Relaxed structures from a DFT study of TiI4 adsorbed on bare anatase TiO2(101)

They can include metastable forms and reference structures, such as a clean host or a free molecule. Learned potentials proposed many of the starting structures, and made any amorphous part.

A slab (I4O96Ti49), relaxed in r2SCAN+rVV10 with the first 36 atoms held:
149
Lattice="11.3252 0 0 0 10.2475 0 0 0 34" pbc="T T F"
O 3.773 1.525 5
O 7.548 1.525 5
O 11.323 1.525 5
O 1.885 6.649 5
O 5.661 6.649 5
O 9.436 6.649 5
O 1.886 3.627 5.66
O 5.661 3.627 5.66
O 9.436 3.627 5.66
O 3.773 8.751 5.66
O 7.548 8.751 5.66
O 11.323 8.751 5.66
Ti 3.774 3.12 5.878
Ti 7.549 3.12 5.878
Ti 11.324 3.12 5.878
Ti 1.886 8.243 5.878
Ti 5.661 8.243 5.878
Ti 9.436 8.243 5.878
Ti 3.773 0.345 6.408
Ti 7.548 0.345 6.408
Ti 11.323 0.345 6.408
O 3.773 5.083 6.402
O 7.548 5.083 6.402
O 11.323 5.083 6.402
Ti 1.885 5.469 6.408
Ti 5.66 5.469 6.408
Ti 9.435 5.469 6.408
O 1.886 10.207 6.402
O 5.661 10.207 6.402
O 9.436 10.207 6.402
O 3.773 2.171 7.378
O 7.549 2.171 7.378
O 11.324 2.171 7.378
O 1.886 7.295 7.378
O 5.661 7.295 7.378
O 9.436 7.295 7.378
O 5.661 5.042 8.448
O 1.887 5.04 8.458
O 9.438 5.043 8.451
O 3.772 10.165 8.452
O 7.551 10.163 8.451
O 11.323 10.16 8.462
Ti 0.003 1.665 9.312
Ti 3.776 1.67 9.319
Ti 7.55 1.671 9.32
Ti 1.888 6.783 9.317
Ti 5.662 6.797 9.319
Ti 9.436 6.797 9.319
O 1.886 2.067 9.375
O 5.663 2.071 9.369
O 9.441 2.068 9.373
O 0 7.196 9.371
O 3.773 7.195 9.37
O 7.551 7.197 9.368
O 0.001 3.564 9.938
O 3.774 3.566 9.941
O 7.552 3.566 9.939
O 1.885 8.688 9.949
O 5.662 8.69 9.948
Ti 1.886 3.944 10.016
Ti 9.441 3.949 9.99
Ti 5.662 3.952 9.988
O 9.439 8.688 9.953
Ti 0.003 9.062 10.01
Ti 3.771 9.073 9.995
Ti 7.549 9.077 9.994
O 3.776 0.614 10.844
O 7.551 0.613 10.84
O 1.879 5.738 10.848
O 5.665 5.737 10.837
O 9.444 5.741 10.844
O 0.009 0.607 10.852
O 1.886 3.532 11.974
O 5.66 3.539 11.953
O 9.45 3.54 11.95
O 0.002 8.647 12.001
O 3.761 8.659 11.958
O 7.558 8.662 11.964
Ti 0.01 0.202 12.78
Ti 3.782 0.201 12.806
Ti 7.554 0.199 12.811
Ti 1.893 5.309 12.807
Ti 5.663 5.326 12.804
Ti 9.433 5.33 12.801
O 1.889 0.58 12.877
O 5.667 0.582 12.861
O 9.448 0.584 12.851
O 0 5.719 12.883
O 3.773 5.713 12.851
O 7.554 5.716 12.854
O 0.004 2.075 13.445
O 3.781 2.076 13.441
O 7.554 2.084 13.404
O 5.663 7.209 13.409
Ti 1.892 2.464 13.545
Ti 5.668 2.484 13.481
Ti 9.444 2.471 13.471
O 1.886 7.196 13.481
O 9.438 7.193 13.479
Ti 3.775 7.601 13.487
Ti 7.549 7.609 13.494
Ti 0.005 7.572 13.551
O 1.893 4.247 14.345
O 5.667 4.243 14.337
O 9.436 4.232 14.332
O 3.789 9.362 14.34
O 7.581 9.373 14.353
O 11.323 9.381 14.377
O 5.698 2.003 15.425
O 9.396 1.998 15.413
O 3.822 7.126 15.427
O 7.483 7.137 15.43
O 1.899 2.016 15.47
O 11.318 7.173 15.544
Ti 9.396 3.845 16.338
Ti 0.033 9.027 16.277
Ti 1.934 3.829 16.367
Ti 5.654 3.82 16.392
O 3.79 4.228 16.354
O 7.538 4.212 16.371
O 0.004 4.28 16.359
Ti 3.79 8.978 16.366
Ti 7.565 8.951 16.405
O 5.68 9.348 16.382
O 9.461 9.316 16.439
O 1.901 9.386 16.355
Ti 5.682 1.053 16.928
Ti 9.436 1.072 16.933
Ti 3.792 6.201 16.943
Ti 7.525 6.183 16.927
O 11.315 0.594 17.046
O 9.403 5.714 17.013
Ti 0.009 6.056 17.025
O 3.808 0.577 17.101
Ti 1.907 1.067 17.067
O 1.918 5.696 17.112
O 7.564 0.545 17.163
O 5.658 5.659 17.18
O 1.912 2.739 17.811
O 5.659 2.658 17.799
O 9.449 2.687 17.769
O 3.762 7.813 17.785
O 7.557 7.773 17.808
O 0.216 7.881 17.95
I 1.775 0.124 19.815
I 11.019 5.229 19.752
Ti 0.506 7.91 19.755
I 9.69 8.792 20.876
I 2.566 7.04 21.168
